Relaxed surfaces of AlSiZr2Te2 (P-4m2)

Miller indices refer to the conventional cell with roughly a = 3.9 Å, c = 8.5 Å. A slab's termination, or an adsorbate's site, needn't be the most stable one. Unless it was free, the lattice is the bulk crystal's, which may come from another functional.

A (001) slab (2 Al, 2 Si, 4 Te and 4 Zr atoms), relaxed in r2SCAN:
12
Lattice="3.8417 0 0 0 3.8417 0 0 0 30.3959" pbc="T T F"
Te 0 1.921 7.361
Zr 1.921 0 8.564
Al 0 0 10.772
Si 1.921 1.921 10.772
Zr 0 1.921 12.975
Te 1.921 0 14.078
Te 0 1.921 16.318
Zr 1.921 0 17.421
Al 0 0 19.623
Si 1.921 1.921 19.624
Zr 0 1.921 21.831
Te 1.921 0 23.035

A (101) slab (8 Al, 8 Si, 16 Te and 16 Zr atoms), relaxed in r2SCAN with the first 20 atoms held:
48
Lattice="7.6835 0 0 0 9.6164 0 0 0 29.0874" pbc="T T F"
Te 0 0.714 11.89
Te 3.842 0.714 11.89
Al 0 6.547 12.336
Al 3.842 6.547 12.336
Zr 0 3.768 13.22
Zr 3.842 3.768 13.22
Zr 1.921 8.559 13.213
Zr 5.763 8.559 13.213
Si 1.921 5.779 14.097
Si 5.763 5.779 14.097
Te 1.921 1.996 14.544
Te 5.763 1.996 14.544
Te 0 8.796 15.412
Te 3.842 8.796 15.412
Al 0 5.012 15.858
Al 3.842 5.012 15.858
Zr 0 2.233 16.742
Zr 3.842 2.233 16.742
Zr 1.921 7.024 16.735
Zr 5.763 7.024 16.735
Te 1.921 6.22 7.542
Te 3.868 2.393 8.146
Te 7.657 2.393 8.146
Al 0.265 8.076 9.123
Al 3.577 8.076 9.123
Zr 5.763 0.652 9.602
Zr 1.921 0.793 9.608
Zr 0.105 5.242 9.741
Zr 3.736 5.242 9.741
Si 5.763 7.255 10.317
Si 1.921 7.161 10.805
Te 5.763 3.484 10.937
Te 1.921 3.463 11.027
Si 1.921 4.26 17.558
Si 5.763 4.29 17.574
Te 5.763 0.426 18.059
Te 1.921 0.459 18.174
Te 0.054 7.324 19.106
Te 3.787 7.324 19.106
Al 3.856 3.502 19.302
Al 7.669 3.502 19.302
Zr 1.921 5.369 20.07
Zr 5.763 5.514 20.149
Zr 3.972 0.779 20.271
Zr 7.553 0.779 20.271
Si 5.763 2.839 20.803
Si 1.921 2.745 20.856
Te 5.763 8.677 21.879

A (111) slab (5 Al, 5 Si, 10 Te and 10 Zr atoms), relaxed in r2SCAN:
30
Lattice="5.433 0 0 2.7165 9.2247 0 0 0 26.6878" pbc="T T F"
Te 3.985 2.487 7.343
Zr 1.263 1.595 7.742
Te 6.699 5.188 8.188
Si 2.923 8.439 8.335
Al 5.478 8.29 8.446
Zr 4 5.895 8.908
Zr 4.121 0.914 10.045
Te 1.37 2.064 10.452
Al 2.736 7.63 10.813
Si 5.42 7.587 10.863
Te 4.073 4.024 11.012
Zr 6.792 5.128 11.344
Zr 1.37 0.118 12.741
Te 4.084 1.154 13.009
Si 2.728 6.825 13.344
Al 5.454 6.825 13.344
Te 1.368 3.271 13.679
Zr 4.087 4.306 13.947
Zr 6.792 8.521 15.344
Te 1.356 0.401 15.675
Si 5.42 6.063 15.825
Al 2.736 6.02 15.874
Te 4.087 2.361 16.235
Zr 1.405 3.51 16.642
Zr 4 7.755 17.78
Al 5.478 5.36 18.242
Si 2.923 5.21 18.353
Te 6.699 8.461 18.5
Zr 3.979 2.83 18.946
Te 1.269 1.938 19.345

A (113) slab (6 Al, 6 Si, 12 Te and 12 Zr atoms), relaxed in r2SCAN:
36
Lattice="5.433 0 0 2.7165 12.0055 0 0 0 27.4458" pbc="T T F"
Te 1.201 3.867 7.511
Zr 3.96 3.904 8.514
Te 6.709 9.321 8.859
Al 5.584 6.234 9.042
Si 2.969 6.352 9.138
Te 4.023 1.2 9.33
Zr 4.023 8.79 9.402
Zr 1.311 2.211 10.213
Al 2.72 4.573 10.974
Si 5.405 4.563 10.96
Te 4.03 11.419 11.195
Zr 6.865 7.137 11.328
Te 4.121 7.988 12.071
Zr 4.049 0.305 12.154
Si 2.71 2.761 12.797
Al 5.448 2.757 12.795
Te 6.816 9.626 13.284
Zr 4.107 5.299 13.385
Zr 4.107 10.433 14.061
Te 1.383 6.106 14.161
Si 5.427 0.966 14.649
Al 2.732 0.97 14.651
Zr 1.332 3.422 15.292
Te 4.121 7.744 15.375
Zr 6.865 8.595 16.117
Te 4.03 4.314 16.251
Al 2.72 11.159 16.472
Si 5.405 11.169 16.486
Zr 4.027 1.516 17.233
Zr 4.023 6.942 18.044
Te 1.306 2.527 18.116
Si 2.969 9.38 18.308
Al 5.584 9.498 18.404
Te 6.709 6.411 18.587
Zr 3.96 11.828 18.932
Te 6.634 11.865 19.935

A (112) slab (5 Al, 5 Si, 10 Te and 10 Zr atoms), relaxed in r2SCAN:
30
Lattice="5.433 0 0 0 10.3554 0 0 0 25.3902" pbc="T T F"
Te 1.204 4.632 7.332
Te 1.313 0.337 7.875
Zr 3.956 4.986 8.255
Zr 4.038 9.952 8.282
Al 0.132 7.34 8.367
Si 2.953 7.516 8.385
Te 4.028 2.485 9.603
Zr 1.324 3.571 10.296
Zr 1.418 8.691 10.433
Al 2.705 6.086 10.543
Si 5.388 6.057 10.543
Te 4.11 9.643 11.047
Te 1.366 1.137 11.96
Zr 4.087 2.072 12.582
Al 0.032 4.654 12.695
Si 2.701 4.654 12.695
Zr 4.087 7.237 12.808
Te 1.366 8.172 13.43
Te 4.11 10.021 14.343
Al 2.705 3.223 14.847
Si 5.388 3.252 14.847
Zr 1.418 0.617 14.957
Zr 1.324 5.737 15.094
Te 4.028 6.824 15.788
Si 2.953 1.793 17.005
Al 0.132 1.969 17.024
Zr 3.956 4.322 17.135
Zr 4.038 9.712 17.108
Te 1.313 8.972 17.515
Te 1.204 4.676 18.058
